Relaxed structures from a DFT study of these cases:
- tetrakis(dimethylamido)hafnium adsorbed on a full inhibitor layer of (diethylamino)trimethylsilane (bound by SiMe3(NEt2) → SiC7H18N* + ½ H2; 2.0 per nm²) on bare W(110)
- the reaction Hf(NMe2)4 → C8H23HfN4* + H* (by C-H scission; Hf(NMe2)4 = tetrakis(dimethylamido)hafnium) at a full inhibitor layer of (diethylamino)trimethylsilane (bound by SiMe3(NEt2) → SiC7H18N* + ½ H2; 2.0 per nm²) on bare W(110)
- the reaction Hf(NMe2)4 → Hf(NMe2)3* + NMe2* (Hf(NMe2)4 = tetrakis(dimethylamido)hafnium) at a full inhibitor layer of (diethylamino)trimethylsilane (bound by SiMe3(NEt2) → SiC7H18N* + ½ H2; 2.0 per nm²) on bare W(110)
- the reaction [C7H18NSi]* + Hf(NMe2)4 → NMe2* + [C7H18NSi]Hf(NMe2)3* (Hf(NMe2)4 = tetrakis(dimethylamido)hafnium) at a full inhibitor layer of (diethylamino)trimethylsilane (bound by SiMe3(NEt2) → SiC7H18N* + ½ H2; 2.0 per nm²) on bare W(110)
- tetrakis(dimethylamido)hafnium adsorbed on a full inhibitor layer of (diethylamino)trimethylsilane (bound by SiMe3(NEt2) → SiC7H18N* + ½ H2; 2.0 per nm²), less one molecule per cell, on bare W(110)
- the reaction Hf(NMe2)4 → C8H23HfN4* + H* (by C-H scission; Hf(NMe2)4 = tetrakis(dimethylamido)hafnium) at a full inhibitor layer of (diethylamino)trimethylsilane (bound by SiMe3(NEt2) → SiC7H18N* + ½ H2; 2.0 per nm²), less one molecule per cell, on bare W(110)

They can include metastable forms and reference structures, such as a clean host or a free molecule. Learned potentials proposed many of the starting structures, and made any amorphous part.

A slab (C22H60HfN6Si2W84), relaxed in r2SCAN+rVV10 with the first 42 atoms held:
175
Lattice="12.9382 0 0 -5.9863 11.47 0 0 0 27.5" pbc="T T F"
W 3.862 0.273 6
W 11.586 0.819 6
W 6.373 1.365 6
W 1.159 1.912 6
W 8.883 2.458 6
W 3.669 3.004 6
W -1.545 3.55 6
W 6.179 4.096 6
W 0.965 4.643 6
W 8.69 5.189 6
W 3.476 5.735 6
W -1.738 6.281 6
W 5.986 6.827 6
W 0.772 7.374 6
W 8.497 7.92 6
W 3.283 8.466 6
W -1.931 9.012 6
W 5.793 9.558 6
W 0.579 10.104 6
W -4.635 10.651 6
W 3.09 11.197 6
W 0 0 8.235
W 7.724 0.546 8.235
W 2.51 1.092 8.235
W 10.235 1.639 8.235
W 5.021 2.185 8.235
W -0.193 2.731 8.235
W 7.531 3.277 8.235
W 2.317 3.823 8.235
W 10.042 4.37 8.235
W 4.828 4.916 8.235
W -0.386 5.462 8.235
W 7.338 6.008 8.235
W 2.124 6.554 8.235
W -3.09 7.101 8.235
W 4.635 7.647 8.235
W -0.579 8.193 8.235
W 7.145 8.739 8.235
W 1.931 9.285 8.235
W -3.283 9.832 8.235
W 4.441 10.378 8.235
W -0.772 10.924 8.235
W 8.504 7.908 10.446
W 3.089 11.19 10.429
W 3.863 0.28 10.479
W 11.595 0.835 10.499
W 6.358 1.355 10.478
W 1.149 1.911 10.481
W 8.88 2.452 10.483
W 3.657 3.009 10.451
W -1.552 3.547 10.479
W 6.176 4.085 10.479
W 0.953 4.626 10.477
W 8.683 5.179 10.472
W 3.485 5.753 10.478
W -1.736 6.281 10.467
W 5.989 6.831 10.486
W 0.773 7.378 10.465
W 3.289 8.468 10.486
W -1.921 9.028 10.482
W 5.79 9.542 10.477
W 0.579 10.106 10.483
W -4.642 10.643 10.468
W 0.028 0.019 12.646
W 7.713 0.519 12.605
W 2.526 1.083 12.603
W 10.25 1.672 12.631
W 2.347 3.818 12.588
W 10.038 4.364 12.648
W 4.853 4.909 12.621
W -0.4 5.463 12.591
W 7.324 6.009 12.633
W 2.111 6.569 12.609
W -3.122 7.107 12.592
W -0.573 8.183 12.649
W 7.116 8.737 12.649
W 1.939 9.29 12.627
W -3.298 9.838 12.608
W 4.433 10.357 12.606
W 5.056 2.151 12.662
W 7.536 3.307 12.675
W 4.621 7.58 12.811
W -0.819 10.885 12.792
W -0.199 2.732 12.862
C 6.701 1.859 14.323
C 6.139 10.055 14.287
H 7.487 1.005 14.506
H 5.021 10.291 14.524
H 6.651 10.959 14.72
H 7.242 2.746 14.782
H 2.161 3.909 14.834
H -0.048 8.054 14.826
H 1.382 1.136 15.091
H 2.106 6.899 15.068
H -2.797 9.953 15.08
H 3.062 0.209 15.247
N 0.247 2.941 15.185
H 0.807 4.976 15.24
H 6.157 5.939 15.25
N -0.961 10.986 15.236
H 10.555 1.195 15.303
N 4.875 7.594 15.348
H 4.474 5.532 15.372
H 9.739 5.815 15.391
H 3.35 2.365 15.482
C 1.234 3.992 15.451
H 9.867 4.078 15.468
H 8.014 6.971 15.545
H -1.661 8.417 15.507
Si 6.247 8.756 15.645
H 3.325 8.982 15.601
H 0.898 10.068 15.558
C -2.388 10.815 15.633
Si 5.564 1.214 15.663
C -0.591 8.517 15.677
H -4.254 8.566 15.693
C 0.724 1.675 15.784
C 5.238 6.212 15.773
H 8.965 1.693 15.886
C -0.129 9.943 15.919
H -0.124 1.004 15.974
C 7.874 7.925 16.045
H 4.611 3.379 16.122
C 9.766 4.981 16.106
C 2.501 7.065 16.081
C 3.648 8.048 16.075
C 9.898 1.204 16.189
C 4.191 2.37 16.166
H 9.662 0.151 16.407
H 1.609 3.949 16.488
H 2.766 6.1 16.511
H -0.34 7.88 16.529
H 8.782 4.902 16.6
H 1.258 1.843 16.731
H 1.69 7.485 16.677
Hf -1.086 3.35 16.887
H -0.126 10.139 16.996
N -2.084 5.088 17.057
H 7.974 7.795 17.129
H 3.901 8.277 17.116
C -2.676 10.637 17.119
H 7.456 0.48 17.199
H 3.854 2.184 17.191
C 5.931 9.725 17.24
H 5.059 10.377 17.216
C 6.561 1.097 17.256
N 10.542 1.873 17.299
C 5.409 5.985 17.272
H -3.759 10.664 17.266
H 5.756 4.961 17.434
H 6.805 10.366 17.401
H 6.874 2.114 17.511
H -2.367 7.125 17.513
H -2.32 9.679 17.503
H 6.156 6.652 17.705
H -2.24 11.433 17.725
H 4.48 6.11 17.831
C -2.283 6.149 18.01
H 5.948 0.733 18.086
H 5.85 9.074 18.116
H 0.687 5.364 18.231
C 9.785 1.837 18.533
H 8.82 2.354 18.457
N 0.074 3.375 18.546
H 9.728 6.004 18.586
H -1.453 6.192 18.716
H 9.575 0.8 18.835
H 1.947 4.305 18.882
C 0.868 4.528 18.914
H -0.285 1.387 19.111
H 10.354 2.31 19.338
H 1.382 1.933 19.369
C 0.325 2.241 19.41
H 0.633 4.873 19.932
H 0.097 2.475 20.46

A slab (C22H60HfN6Si2W84), relaxed in r2SCAN+rVV10 with the first 42 atoms held:
175
Lattice="12.9382 0 0 -5.9863 11.47 0 0 0 27.5" pbc="T T F"
W 3.862 0.273 6
W 11.586 0.819 6
W 6.373 1.365 6
W 1.159 1.912 6
W 8.883 2.458 6
W 3.669 3.004 6
W -1.545 3.55 6
W 6.179 4.096 6
W 0.965 4.643 6
W 8.69 5.189 6
W 3.476 5.735 6
W -1.738 6.281 6
W 5.986 6.827 6
W 0.772 7.374 6
W 8.497 7.92 6
W 3.283 8.466 6
W -1.931 9.012 6
W 5.793 9.558 6
W 0.579 10.104 6
W -4.635 10.651 6
W 3.09 11.197 6
W 0 0 8.235
W 7.724 0.546 8.235
W 2.51 1.092 8.235
W 10.235 1.639 8.235
W 5.021 2.185 8.235
W -0.193 2.731 8.235
W 7.531 3.277 8.235
W 2.317 3.823 8.235
W 10.042 4.37 8.235
W 4.828 4.916 8.235
W -0.386 5.462 8.235
W 7.338 6.008 8.235
W 2.124 6.554 8.235
W -3.09 7.101 8.235
W 4.635 7.647 8.235
W -0.579 8.193 8.235
W 7.145 8.739 8.235
W 1.931 9.285 8.235
W -3.283 9.832 8.235
W 4.441 10.378 8.235
W -0.772 10.924 8.235
W 3.655 3.01 10.444
W 8.505 7.906 10.443
W 3.09 11.201 10.433
W 3.866 0.28 10.475
W 11.594 0.835 10.5
W 6.36 1.356 10.475
W 1.152 1.904 10.475
W 8.892 2.473 10.501
W -1.557 3.534 10.479
W 6.175 4.088 10.47
W 0.948 4.623 10.482
W 8.685 5.177 10.478
W 3.483 5.755 10.477
W -1.746 6.257 10.481
W 5.987 6.833 10.483
W 0.775 7.377 10.458
W 3.288 8.471 10.488
W -1.918 9.028 10.472
W 5.791 9.542 10.475
W 0.582 10.11 10.481
W -4.64 10.64 10.465
W 0.031 0.002 12.65
W 7.716 0.529 12.6
W 2.529 1.075 12.594
W 5.047 2.153 12.646
W 2.352 3.823 12.584
W 4.847 4.921 12.611
W -0.387 5.45 12.584
W 7.311 6.013 12.609
W 2.112 6.58 12.612
W -3.118 7.123 12.574
W -0.554 8.193 12.614
W 7.102 8.739 12.644
W 1.938 9.291 12.634
W -3.294 9.849 12.598
W 4.431 10.359 12.598
W 10.272 1.689 12.69
W 7.521 3.303 12.657
W 10.016 4.37 12.848
W 4.608 7.583 12.817
W -0.826 10.889 12.789
W -0.175 2.691 12.853
C 6.636 1.868 14.328
C 6.128 10.032 14.295
H 7.387 0.995 14.509
H 4.994 10.232 14.494
H 6.608 10.964 14.708
H 7.191 2.736 14.774
H 2.22 3.918 14.807
H -2.974 7.016 14.827
H -1.108 8.524 14.798
N 0.353 2.845 15.019
N 9.951 4.884 15.093
H -1.409 6.262 15.13
H 2.989 0.005 15.189
H 0.803 4.893 15.197
H 6.17 5.993 15.208
H 2.141 6.791 15.192
H -2.641 9.776 15.226
N -0.96 11.031 15.246
H 1.266 0.931 15.253
H 7.859 5.182 15.261
H 3.149 2.185 15.431
C 1.261 3.919 15.384
H 4.507 5.553 15.386
C -2.465 6.201 15.396
N 4.882 7.614 15.399
H 0.948 10.183 15.392
H 8.057 7.132 15.502
H 10.322 0.192 15.587
Hf -1.664 3.303 15.625
Si 5.463 1.276 15.669
H 0.324 7.931 15.654
C -0.505 8.623 15.721
H -4.302 8.749 15.728
Si 6.221 8.802 15.707
H 3.274 8.933 15.672
C -2.358 10.738 15.675
H 8.67 0.685 15.822
C 0.615 1.629 15.797
H 4.32 3.405 15.827
H 8.437 3.63 15.836
C 8.678 4.69 15.795
C 5.274 6.231 15.78
C -0.023 10.048 15.878
H -0.322 1.082 15.975
C 4.016 2.379 16.052
C 3.651 8.021 16.147
C 7.876 8.04 16.059
C 2.557 6.98 16.191
C 9.653 0.659 16.31
H 1.556 3.85 16.438
H -2.608 6.45 16.457
H -1.165 8.313 16.535
H 2.882 6.028 16.608
N 10.134 1.96 16.687
H 1.054 1.869 16.77
H 8.736 5.078 16.821
H 1.757 7.351 16.832
H -0.367 6.107 16.863
H 0.103 10.268 16.943
H 3.743 2.322 17.111
H 8.009 7.858 17.13
H 9.553 0.002 17.188
H 3.915 8.275 17.18
C -2.643 10.705 17.171
C 5.51 5.959 17.26
C 5.935 9.717 17.33
H -3.686 10.411 17.316
H 7.243 0.71 17.435
C 6.286 1.219 17.362
N -0.881 4.129 17.398
H 5.791 4.909 17.382
H 5.023 10.299 17.406
H 6.777 10.408 17.459
H 3.474 0.21 17.639
H 6.423 2.25 17.699
H 8.4 2.593 17.746
C -0.35 5.436 17.717
H 6.324 6.563 17.663
H -2.025 9.983 17.706
C 9.47 2.428 17.894
H 4.624 6.135 17.873
H 5.598 0.751 18.072
H 0.698 5.372 18.055
H 9.898 3.37 18.234
H 5.969 9.018 18.171
H -0.917 2.235 18.342
C -0.562 3.251 18.514
H -0.912 5.918 18.535
H 9.574 1.69 18.705
H 0.528 3.207 18.686
H -1.008 3.613 19.454

A slab (C14H36N2Si2W84), relaxed in r2SCAN+rVV10 with the first 42 atoms held:
138
Lattice="12.9382 0 0 -5.9863 11.47 0 0 0 25" pbc="T T F"
W 3.862 0.273 6
W 11.586 0.819 6
W 6.373 1.365 6
W 1.159 1.912 6
W 8.883 2.458 6
W 3.669 3.004 6
W -1.545 3.55 6
W 6.179 4.096 6
W 0.965 4.643 6
W 8.69 5.189 6
W 3.476 5.735 6
W -1.738 6.281 6
W 5.986 6.827 6
W 0.772 7.374 6
W 8.497 7.92 6
W 3.283 8.466 6
W -1.931 9.012 6
W 5.793 9.558 6
W 0.579 10.104 6
W -4.635 10.651 6
W 3.09 11.197 6
W 0 0 8.235
W 7.724 0.546 8.235
W 2.51 1.092 8.235
W 10.235 1.639 8.235
W 5.021 2.185 8.235
W -0.193 2.731 8.235
W 7.531 3.277 8.235
W 2.317 3.823 8.235
W 10.042 4.37 8.235
W 4.828 4.916 8.235
W -0.386 5.462 8.235
W 7.338 6.008 8.235
W 2.124 6.554 8.235
W -3.09 7.101 8.235
W 4.635 7.647 8.235
W -0.579 8.193 8.235
W 7.145 8.739 8.235
W 1.931 9.285 8.235
W -3.283 9.832 8.235
W 4.441 10.378 8.235
W -0.772 10.924 8.235
W 3.086 11.19 10.431
W 3.865 0.278 10.483
W 11.584 0.814 10.481
W 6.359 1.355 10.48
W 1.156 1.905 10.472
W 8.879 2.454 10.481
W 3.657 3.008 10.452
W -1.546 3.549 10.471
W 6.174 4.087 10.475
W 0.966 4.643 10.471
W 8.687 5.184 10.472
W 3.484 5.752 10.486
W -1.737 6.281 10.47
W 5.989 6.833 10.482
W 0.774 7.373 10.477
W 8.506 7.911 10.45
W 3.285 8.468 10.487
W -1.92 9.027 10.485
W 5.79 9.542 10.48
W 0.579 10.108 10.485
W -4.64 10.642 10.476
W 7.717 0.529 12.614
W 2.518 1.087 12.625
W 10.249 1.66 12.623
W -0.199 2.726 12.648
W 2.332 3.803 12.607
W 10.042 4.363 12.648
W 4.841 4.902 12.616
W -0.396 5.445 12.624
W 7.332 6.015 12.621
W 2.112 6.551 12.645
W -3.111 7.106 12.607
W -0.576 8.181 12.636
W 1.933 9.292 12.631
W -3.303 9.839 12.617
W 4.427 10.362 12.617
W 0.024 0.021 12.668
W 5.046 2.163 12.662
W 7.54 3.31 12.664
W 7.115 8.749 12.66
W 4.628 7.587 12.799
W -0.823 10.895 12.798
C 6.698 1.902 14.302
C 6.114 10.088 14.302
H 7.463 1.042 14.521
H 4.997 10.365 14.522
H 7.251 2.778 14.764
H 6.634 10.98 14.77
H 1.9 6.842 14.909
H -1.051 8.415 14.869
H 4.784 5.4 15.108
H 3.009 0.146 15.238
H 6.391 6.065 15.199
N 4.864 7.505 15.244
H -2.699 9.896 15.281
N -0.952 11.066 15.275
H 0.909 10.122 15.439
H 3.192 2.281 15.636
C 5.392 6.16 15.627
H 8.147 7.238 15.606
H 3.187 8.711 15.61
Si 5.544 1.31 15.666
Si 6.121 8.779 15.655
C -2.363 10.849 15.714
H 2.908 5.664 15.777
C 2.519 6.679 15.811
C -0.588 8.629 15.848
H 4.452 3.462 15.857
C -0.064 10.048 15.933
C 3.576 7.755 15.973
H 0.218 7.918 16
H -4.429 8.899 15.991
C 4.14 2.455 16.143
C 7.787 8.098 16.169
H 1.818 6.733 16.648
H -1.374 8.415 16.575
H 7.581 0.73 17.032
H 3.791 7.872 17.039
H 0.079 10.303 16.988
H 4.601 10.262 17.015
C 5.431 5.846 17.117
C 6.65 1.279 17.191
H 3.99 2.442 17.227
H 7.792 7.872 17.24
C 5.539 9.726 17.176
C -2.608 10.85 17.219
H 5.992 4.92 17.261
H 6.921 2.315 17.419
H 6.304 10.475 17.402
H -3.683 10.779 17.398
H 4.438 5.701 17.544
H 3.725 0.301 17.689
H 5.939 6.626 17.687
H -2.132 10.011 17.726
H 6.155 0.871 18.076
H 5.428 9.097 18.063

A slab (C14H36N2Si2W84), relaxed in r2SCAN+rVV10 with the first 42 atoms held:
138
Lattice="12.9382 0 0 -5.9863 11.47 0 0 0 25" pbc="T T F"
W 3.862 0.273 6
W 11.586 0.819 6
W 6.373 1.365 6
W 1.159 1.912 6
W 8.883 2.458 6
W 3.669 3.004 6
W -1.545 3.55 6
W 6.179 4.096 6
W 0.965 4.643 6
W 8.69 5.189 6
W 3.476 5.735 6
W -1.738 6.281 6
W 5.986 6.827 6
W 0.772 7.374 6
W 8.497 7.92 6
W 3.283 8.466 6
W -1.931 9.012 6
W 5.793 9.558 6
W 0.579 10.104 6
W -4.635 10.651 6
W 3.09 11.197 6
W 0 0 8.235
W 7.724 0.546 8.235
W 2.51 1.092 8.235
W 10.235 1.639 8.235
W 5.021 2.185 8.235
W -0.193 2.731 8.235
W 7.531 3.277 8.235
W 2.317 3.823 8.235
W 10.042 4.37 8.235
W 4.828 4.916 8.235
W -0.386 5.462 8.235
W 7.338 6.008 8.235
W 2.124 6.554 8.235
W -3.09 7.101 8.235
W 4.635 7.647 8.235
W -0.579 8.193 8.235
W 7.145 8.739 8.235
W 1.931 9.285 8.235
W -3.283 9.832 8.235
W 4.441 10.378 8.235
W -0.772 10.924 8.235
W 3.086 11.191 10.431
W 3.866 0.278 10.482
W 11.585 0.814 10.481
W 6.359 1.355 10.48
W 1.156 1.906 10.472
W 8.878 2.454 10.482
W 3.658 3.008 10.451
W -1.546 3.549 10.472
W 6.174 4.087 10.476
W 0.966 4.644 10.47
W 8.687 5.184 10.472
W 3.485 5.751 10.486
W -1.737 6.282 10.47
W 5.989 6.833 10.482
W 0.773 7.374 10.476
W 8.506 7.911 10.451
W 3.286 8.467 10.485
W -1.92 9.028 10.485
W 5.79 9.542 10.48
W 0.579 10.107 10.485
W -4.64 10.641 10.476
W 7.716 0.528 12.617
W 2.517 1.089 12.621
W 10.247 1.659 12.623
W -0.2 2.727 12.648
W 2.331 3.805 12.607
W 10.042 4.363 12.649
W 4.84 4.902 12.62
W -0.397 5.444 12.621
W 7.333 6.014 12.621
W 2.111 6.55 12.644
W -3.111 7.105 12.608
W -0.577 8.179 12.642
W 1.935 9.294 12.623
W -3.303 9.835 12.62
W 4.429 10.364 12.617
W 0.024 0.021 12.667
W 5.043 2.163 12.661
W 7.538 3.308 12.665
W 7.116 8.75 12.661
W 4.628 7.588 12.795
W -0.822 10.891 12.798
C 6.69 1.898 14.304
C 6.119 10.085 14.305
H 7.454 1.037 14.523
H 5.004 10.369 14.524
H 7.238 2.771 14.775
H 6.643 10.973 14.776
H 1.864 6.941 14.861
H -0.15 8.143 14.871
H 4.711 5.412 15.122
H -2.796 9.969 15.13
H 3.007 0.23 15.224
H 6.332 6.045 15.223
N 4.836 7.518 15.238
N -0.983 11.049 15.241
H 3.219 2.359 15.556
C 5.33 6.165 15.639
H 8.122 7.21 15.551
H 3.189 8.772 15.585
H 0.887 10.164 15.582
C -2.412 10.867 15.643
Si 5.524 1.292 15.651
Si 6.116 8.768 15.651
H 2.823 5.735 15.756
C 2.462 6.76 15.775
H -1.641 8.441 15.795
C -0.565 8.594 15.793
H 4.5 3.444 16.028
C 3.547 7.805 15.952
H -4.437 8.844 16.032
C -0.134 10.039 15.956
C 4.124 2.426 16.157
C 7.766 8.044 16.155
H 1.741 6.841 16.591
H -0.142 7.997 16.604
H 7.548 0.68 17.025
H 3.752 7.915 17.021
H -0.124 10.278 17.024
H 4.632 10.271 17.026
C 5.347 5.868 17.134
C -2.682 10.752 17.138
C 6.624 1.239 17.181
H 3.883 2.29 17.215
H 7.755 7.761 17.212
C 5.559 9.716 17.181
H 5.912 4.948 17.299
H -3.759 10.821 17.305
H 6.907 2.271 17.411
H 6.339 10.449 17.41
H 4.348 5.722 17.545
H -2.342 9.803 17.554
H 3.774 0.089 17.702
H 5.839 6.658 17.703
H 6.123 0.837 18.065
H 5.438 9.085 18.065

A slab (C14H36N2Si2W84), relaxed in r2SCAN+rVV10 with the first 42 atoms held:
138
Lattice="12.9382 0 0 -5.9863 11.47 0 0 0 25" pbc="T T F"
W 3.862 0.273 6
W 11.586 0.819 6
W 6.373 1.365 6
W 1.159 1.912 6
W 8.883 2.458 6
W 3.669 3.004 6
W -1.545 3.55 6
W 6.179 4.096 6
W 0.965 4.643 6
W 8.69 5.189 6
W 3.476 5.735 6
W -1.738 6.281 6
W 5.986 6.827 6
W 0.772 7.374 6
W 8.497 7.92 6
W 3.283 8.466 6
W -1.931 9.012 6
W 5.793 9.558 6
W 0.579 10.104 6
W -4.635 10.651 6
W 3.09 11.197 6
W 0 0 8.235
W 7.724 0.546 8.235
W 2.51 1.092 8.235
W 10.235 1.639 8.235
W 5.021 2.185 8.235
W -0.193 2.731 8.235
W 7.531 3.277 8.235
W 2.317 3.823 8.235
W 10.042 4.37 8.235
W 4.828 4.916 8.235
W -0.386 5.462 8.235
W 7.338 6.008 8.235
W 2.124 6.554 8.235
W -3.09 7.101 8.235
W 4.635 7.647 8.235
W -0.579 8.193 8.235
W 7.145 8.739 8.235
W 1.931 9.285 8.235
W -3.283 9.832 8.235
W 4.441 10.378 8.235
W -0.772 10.924 8.235
W 8.505 7.91 10.449
W 3.087 11.192 10.431
W 3.866 0.279 10.482
W 11.587 0.815 10.48
W 6.359 1.355 10.48
W 1.157 1.906 10.473
W 8.878 2.454 10.48
W 3.657 3.008 10.452
W -1.545 3.55 10.473
W 6.175 4.087 10.479
W 0.965 4.641 10.47
W 8.685 5.183 10.472
W 3.485 5.748 10.482
W -1.74 6.281 10.468
W 5.988 6.833 10.486
W 0.771 7.372 10.469
W 3.287 8.466 10.485
W -1.923 9.028 10.483
W 5.793 9.544 10.479
W 0.581 10.107 10.486
W -4.639 10.641 10.476
W 7.721 0.527 12.614
W 2.518 1.089 12.624
W 10.252 1.662 12.625
W -0.197 2.726 12.649
W 2.329 3.813 12.614
W 10.04 4.363 12.644
W 4.839 4.915 12.626
W -0.39 5.448 12.63
W 7.325 6.013 12.633
W 2.105 6.549 12.619
W -3.113 7.104 12.603
W -0.574 8.173 12.632
W 1.933 9.284 12.627
W -3.298 9.837 12.614
W 4.433 10.373 12.607
W 0.029 0.021 12.669
W 5.045 2.158 12.659
W 7.535 3.307 12.671
W 7.108 8.747 12.657
W 4.604 7.602 12.784
W -0.82 10.887 12.798
C 6.688 1.891 14.303
C 6.141 10.06 14.31
H 7.453 1.033 14.525
H 5.036 10.346 14.53
H 7.231 2.766 14.777
H 6.667 10.951 14.769
H -0.938 8.343 14.887
H 5.486 5.801 15.126
H 3.003 -0.001 15.223
H 2.613 7.935 15.168
H -2.622 9.764 15.287
N -0.933 11.017 15.258
N 4.684 7.716 15.357
H 0.966 10.147 15.404
H 8.561 8.278 15.547
H 3.457 9.411 15.535
Si 5.508 1.282 15.645
H 3.113 2.138 15.632
H 3.796 5.839 15.59
H 7.724 6.748 15.56
H 4.309 3.398 15.718
Si 6.149 8.732 15.669
C -2.333 10.738 15.706
C 4.771 6.293 15.801
C 3.406 8.352 15.805
C -0.459 8.59 15.85
C 0.002 10.035 15.91
C 7.714 7.751 15.992
H 0.383 7.912 15.981
C 4.069 2.397 16.086
H -1.212 8.351 16.603
H 0.147 10.305 16.961
H 7.536 0.768 17.056
H 7.88 7.676 17.073
C 6.584 1.288 17.192
H 3.954 2.447 17.174
C 5.197 5.995 17.239
C 5.925 9.75 17.237
H 5.039 10.389 17.221
C -2.576 10.744 17.209
H 5.348 4.915 17.324
C 2.981 8.207 17.262
H 6.793 10.411 17.326
H 6.817 2.333 17.421
H 2.138 8.88 17.433
H -3.632 10.531 17.389
H 6.144 6.468 17.494
H 2.636 7.197 17.483
H 3.629 0.245 17.655
H -1.995 9.987 17.738
H 4.46 6.281 17.984
H 3.763 8.474 17.97
H 6.083 0.867 18.068
H 5.895 9.133 18.139

A slab (C22H60HfN6Si2W84), relaxed in r2SCAN+rVV10 with the first 42 atoms held:
175
Lattice="12.9382 0 0 -5.9863 11.47 0 0 0 27.5" pbc="T T F"
W 3.862 0.273 6
W 11.586 0.819 6
W 6.373 1.365 6
W 1.159 1.912 6
W 8.883 2.458 6
W 3.669 3.004 6
W -1.545 3.55 6
W 6.179 4.096 6
W 0.965 4.643 6
W 8.69 5.189 6
W 3.476 5.735 6
W -1.738 6.281 6
W 5.986 6.827 6
W 0.772 7.374 6
W 8.497 7.92 6
W 3.283 8.466 6
W -1.931 9.012 6
W 5.793 9.558 6
W 0.579 10.104 6
W -4.635 10.651 6
W 3.09 11.197 6
W 0 0 8.235
W 7.724 0.546 8.235
W 2.51 1.092 8.235
W 10.235 1.639 8.235
W 5.021 2.185 8.235
W -0.193 2.731 8.235
W 7.531 3.277 8.235
W 2.317 3.823 8.235
W 10.042 4.37 8.235
W 4.828 4.916 8.235
W -0.386 5.462 8.235
W 7.338 6.008 8.235
W 2.124 6.554 8.235
W -3.09 7.101 8.235
W 4.635 7.647 8.235
W -0.579 8.193 8.235
W 7.145 8.739 8.235
W 1.931 9.285 8.235
W -3.283 9.832 8.235
W 4.441 10.378 8.235
W -0.772 10.924 8.235
W 3.661 3.009 10.443
W 3.086 11.188 10.43
W 3.861 0.279 10.485
W 11.591 0.831 10.49
W 6.359 1.358 10.477
W 1.153 1.919 10.481
W 8.877 2.452 10.479
W -1.542 3.561 10.48
W 6.177 4.087 10.479
W 0.958 4.634 10.481
W 8.688 5.179 10.471
W 3.485 5.749 10.484
W -1.735 6.286 10.466
W 5.994 6.833 10.486
W 0.772 7.374 10.475
W 8.507 7.909 10.452
W 3.29 8.47 10.483
W -1.919 9.026 10.482
W 5.79 9.54 10.479
W 0.578 10.108 10.485
W -4.64 10.642 10.468
W 0.029 0.006 12.641
W 7.696 0.529 12.61
W 2.508 1.057 12.604
W 10.219 1.665 12.615
W 2.337 3.86 12.642
W 10.025 4.362 12.632
W 4.848 4.932 12.622
W 7.33 6.02 12.629
W 2.157 6.611 12.616
W -3.106 7.099 12.59
W -0.564 8.166 12.65
W 1.942 9.303 12.632
W -3.29 9.828 12.611
W 4.432 10.36 12.606
W 5.062 2.157 12.668
W 7.524 3.316 12.675
W -0.361 5.45 12.657
W 7.127 8.75 12.659
W -0.223 2.715 12.809
W 4.645 7.602 12.82
W -0.811 10.879 12.784
H 3.325 2.417 13.644
C 6.701 1.88 14.331
C 6.136 10.101 14.306
C 0.681 4.076 14.411
H 7.485 1.016 14.501
H 5.014 10.337 14.525
H 1.769 4.163 14.713
H 0.235 5.06 14.749
H 6.643 11.014 14.747
H 7.262 2.765 14.773
H -0.084 8.102 14.857
H 1.613 1.519 14.968
N 0.032 2.927 15.046
H 2.039 6.981 14.984
H -2.813 10.053 15.128
H 10.586 1.23 15.237
H 3.087 0.309 15.311
H 4.635 5.5 15.328
H 9.625 5.746 15.336
H 6.289 6.032 15.304
N 4.893 7.596 15.331
N -0.952 11.041 15.281
H 9.675 4.004 15.444
H 8.172 7.208 15.406
H 3.579 2.754 15.578
H -1.675 8.464 15.578
H 3.314 8.942 15.622
H 0.895 10.099 15.592
Si 5.617 1.25 15.713
C 0.966 2.002 15.712
C -0.602 8.561 15.723
Si 6.23 8.797 15.655
C -2.379 10.899 15.686
C 5.324 6.234 15.771
H 8.996 1.633 15.908
H -4.305 8.803 15.931
C 2.509 6.991 15.98
C -0.131 9.986 15.958
C 9.953 1.15 16.138
C 9.612 4.921 16.063
C 3.644 7.99 16.051
C 7.88 8.022 16.063
H 0.394 1.194 16.191
H 2.81 5.975 16.231
H 9.752 0.077 16.265
C 4.337 2.477 16.303
H 1.587 2.499 16.464
H 4.915 3.381 16.522
H 8.62 4.9 16.548
H -0.325 7.928 16.571
H 1.733 7.299 16.684
Hf -1.153 3.314 16.823
N -2.239 5 17.013
H -0.12 10.178 17.035
H 7.907 7.696 17.108
H 3.874 8.166 17.108
H 7.516 0.416 17.19
H 3.867 2.161 17.238
C -2.655 10.715 17.174
C 6.665 1.091 17.27
N 10.623 1.736 17.283
C 5.417 6.019 17.279
C 5.864 9.728 17.26
H 4.932 10.29 17.259
H -3.733 10.794 17.341
H -2.427 7.061 17.411
H 6.672 10.453 17.406
H 7.051 2.088 17.502
H 5.927 5.073 17.472
H 0.681 5.317 17.544
H -2.34 9.736 17.54
H 3.816 0.008 17.785
H 4.439 5.972 17.762
H 5.997 6.801 17.771
C -2.373 6.098 17.935
H 2.061 4.32 18.037
H 6.062 0.773 18.126
H 5.863 9.07 18.133
C 1.027 4.599 18.299
N 0.152 3.446 18.35
H 9.646 6.007 18.535
C 9.965 1.504 18.551
H 8.957 1.932 18.593
H -1.525 6.125 18.623
H 9.873 0.427 18.754
H 1.624 2.091 19.023
H -0.053 1.573 19.262
C 0.609 2.44 19.279
H 1.061 5.133 19.26
H 10.548 1.946 19.363
H 0.649 2.824 20.308
